Relaxed crystal structures

CuInAsO5 (P4/nmm), relaxed in r2SCAN+rVV10:
{"group": "P4/nmm", "origin": 2, "cell": {"a": 5.123, "c": 7.783}, "sites": [["Cu", "2a", 0.75, 0.25, 0], ["In", "2c", 0.25, 0.25, 0.2866], ["As", "2c", 0.25, 0.25, 0.7595], ["O", "2c", 0.25, 0.25, 0.5443], ["O", "8j", 0.0141, 0.0141, 0.8294]]}

CuInAsO5 (Pnma), relaxed in r2SCAN+rVV10:
{"group": "Pnma", "cell": {"a": 7.901, "b": 6.8, "c": 7.49}, "sites": [["Cu", "4b", 0, 0, 0.5], ["In", "4c", 0.1799, 0.25, 0.2182], ["As", "4c", 0.8982, 0.25, 0.8576], ["O", "8d", 0.1203, 0.5516, 0.2784], ["O", "4c", 0.7315, 0.25, 0.9943], ["O", "4c", 0.0867, 0.25, 0.9562], ["O", "4c", 0.4302, 0.25, 0.1227]]}

CuInAsO5 (P21/c), relaxed in r2SCAN+rVV10:
{"group": "P2_1/c", "cell": {"a": 8.665, "b": 6.152, "c": 15.06, "beta": 106.32}, "sites": [["Cu", "4e", 0.7128, 0.3846, 0.1662], ["Cu", "4e", 0.9394, 0.1447, 0.0683], ["In", "4e", 0.7062, 0.8863, 0.1534], ["In", "4e", 0.3724, 0.6163, 0.0452], ["As", "4e", 0.0663, 0.6385, 0.1477], ["As", "4e", 0.3239, 0.1267, 0.143], ["O", "4e", 0.1535, 0.1153, 0.0556], ["O", "4e", 0.7163, 0.1661, 0.0713], ["O", "4e", 0.4441, 0.9105, 0.1359], ["O", "4e", 0.9519, 0.8625, 0.1466], ["O", "4e", 0.1347, 0.6482, 0.0529], ["O", "4e", 0.6283, 0.6078, 0.0682], ["O", "4e", 0.4292, 0.3551, 0.1429], ["O", "4e", 0.9686, 0.4097, 0.1534], ["O", "4e", 0.2788, 0.1231, 0.2464], ["O", "4e", 0.2325, 0.6461, 0.2429]]}

CuInAsO5 (Pnnm), relaxed in r2SCAN+rVV10:
{"group": "Pnnm", "cell": {"a": 8.441, "b": 8.323, "c": 6.335}, "sites": [["In", "4e", 0, 0, 0.2401], ["Cu", "4g", 0.3761, 0.1381, 0.5], ["As", "4g", 0.2423, 0.2522, 0], ["O", "4g", 0.4141, 0.3551, 0.5], ["O", "4g", 0.4231, 0.3493, 0], ["O", "4g", 0.1118, 0.4067, 0], ["O", "8h", 0.2278, 0.1413, 0.2233]]}

CuInAsO5 (P21/c), relaxed in r2SCAN+rVV10:
{"group": "P2_1/c", "cell": {"a": 9.127, "b": 5.962, "c": 14.975, "beta": 107.83}, "sites": [["Cu", "4e", 0.7034, 0.382, 0.1659], ["Cu", "4e", 0.6991, 0.8754, 0.1559], ["In", "4e", 0.925, 0.1324, 0.0651], ["In", "4e", 0.3846, 0.6207, 0.0468], ["As", "4e", 0.0783, 0.6299, 0.1523], ["As", "4e", 0.3264, 0.1215, 0.1463], ["O", "4e", 0.1562, 0.1133, 0.0541], ["O", "4e", 0.6972, 0.1515, 0.0712], ["O", "4e", 0.4341, 0.8953, 0.1441], ["O", "4e", 0.9679, 0.8538, 0.1529], ["O", "4e", 0.1437, 0.6349, 0.0561], ["O", "4e", 0.629, 0.6154, 0.0706], ["O", "4e", 0.427, 0.3529, 0.1427], ["O", "4e", 0.9703, 0.4059, 0.1536], ["O", "4e", 0.2727, 0.1299, 0.2458], ["O", "4e", 0.2351, 0.6238, 0.25]]}

CuInAsO5 (C2/c), relaxed in r2SCAN+rVV10:
{"group": "C2/c", "cell": {"a": 8.622, "b": 7.673, "c": 7.736, "beta": 128.28}, "sites": [["In", "4b", 0, 0.5, 0], ["Cu", "4c", 0.25, 0.25, 0], ["As", "4e", 0, 0.1103, 0.25], ["O", "8f", 0.1936, 0.9719, 0.3563], ["O", "8f", -0.0086, 0.2292, 0.0638], ["O", "4e", 0, 0.6283, 0.25]]}

CuInAsO5 (P42/m), relaxed in r2SCAN+rVV10:
{"group": "P4_2/m", "cell": {"a": 7.931, "c": 5.612}, "sites": [["In", "4j", 0.1708, 0.1227, 0], ["Cu", "4j", 0.654, 0.4188, 0], ["As", "4i", 0, 0.5, 0.2515], ["O", "2e", 0, 0, 0.25], ["O", "2f", 0.5, 0.5, 0.25], ["O", "4j", 0.1042, 0.3811, 0], ["O", "4j", 0.3685, 0.9088, 0], ["O", "8k", 0.3599, 0.1734, 0.2569]]}

CuInAsO5 (Pbam), relaxed in r2SCAN+rVV10:
{"group": "Pbam", "cell": {"a": 7.731, "b": 7.968, "c": 5.593}, "sites": [["In", "4g", 0.1538, 0.1353, 0], ["As", "4f", 0, 0.5, 0.2594], ["Cu", "4h", 0.4078, 0.3443, 0.5], ["O", "4e", 0, 0, 0.2556], ["O", "4g", 0.1361, 0.4105, 0], ["O", "4h", 0.1264, 0.4019, 0.5], ["O", "8i", 0.3642, 0.1795, 0.246]]}

CuInAsO5 (P-1), relaxed in r2SCAN+rVV10:
{"group": "P-1", "cell": {"a": 8.709, "b": 6.166, "c": 7.655, "alpha": 101.28, "beta": 106.47, "gamma": 87.66}, "sites": [["Cu", "2i", 0.715, 0.4638, 0.3375], ["Cu", "2i", 0.942, 0.1799, 0.1409], ["In", "2i", 0.7044, 0.9556, 0.2965], ["In", "2i", 0.3729, 0.6386, 0.0934], ["As", "2i", 0.067, 0.7072, 0.2953], ["As", "2i", 0.324, 0.1978, 0.2869], ["O", "2i", 0.1544, 0.1478, 0.112], ["O", "2i", 0.7186, 0.2033, 0.1437], ["O", "2i", 0.4445, 0.9724, 0.2732], ["O", "2i", 0.9542, 0.9388, 0.2971], ["O", "2i", 0.1353, 0.6746, 0.1057], ["O", "2i", 0.6273, 0.6371, 0.1365], ["O", "2i", 0.4306, 0.416, 0.2833], ["O", "2i", 0.9636, 0.4905, 0.3005], ["O", "2i", 0.2783, 0.2451, 0.4937], ["O", "2i", 0.2324, 0.7479, 0.4861]]}

CuInAsO5 (P-1), relaxed in r2SCAN+rVV10:
{"group": "P-1", "cell": {"a": 8.403, "b": 6.254, "c": 8.021, "alpha": 104.84, "beta": 107.54, "gamma": 89.52}, "sites": [["In", "2i", 0.7193, 0.4634, 0.3444], ["Cu", "2i", 0.9322, 0.1636, 0.127], ["Cu", "2i", 0.7045, 0.9474, 0.2936], ["In", "2i", 0.3706, 0.6374, 0.0894], ["As", "2i", 0.0647, 0.7217, 0.305], ["As", "2i", 0.3317, 0.1862, 0.2766], ["O", "2i", 0.1519, 0.1289, 0.1002], ["O", "2i", 0.7084, 0.195, 0.1209], ["O", "2i", 0.458, 0.9734, 0.2728], ["O", "2i", 0.9406, 0.9335, 0.2993], ["O", "2i", 0.1345, 0.6711, 0.1243], ["O", "2i", 0.6345, 0.648, 0.1412], ["O", "2i", 0.4389, 0.4165, 0.2768], ["O", "2i", 0.9697, 0.4848, 0.3082], ["O", "2i", 0.2772, 0.2358, 0.4681], ["O", "2i", 0.2338, 0.7764, 0.4997]]}

CuInAsO5 (P-1), relaxed in r2SCAN+rVV10:
{"group": "P-1", "cell": {"a": 8.449, "b": 6.436, "c": 7.564, "alpha": 95.72, "beta": 106.31, "gamma": 90.1}, "sites": [["In", "2i", 0.7027, 0.4744, 0.3158], ["Cu", "2i", 0.9387, 0.1839, 0.1244], ["In", "2i", 0.6925, 0.966, 0.2903], ["Cu", "2i", 0.3763, 0.6729, 0.1149], ["As", "2i", 0.064, 0.7295, 0.2946], ["As", "2i", 0.3252, 0.2227, 0.2849], ["O", "2i", 0.1565, 0.185, 0.1042], ["O", "2i", 0.712, 0.2079, 0.1263], ["O", "2i", 0.4434, 1.0141, 0.2881], ["O", "2i", 0.9545, 0.9514, 0.2901], ["O", "2i", 0.1458, 0.692, 0.1144], ["O", "2i", 0.6032, 0.6884, 0.1272], ["O", "2i", 0.434, 0.448, 0.2896], ["O", "2i", 0.9528, 0.5162, 0.2984], ["O", "2i", 0.2656, 0.2471, 0.4857], ["O", "2i", 0.2267, 0.7604, 0.4919]]}
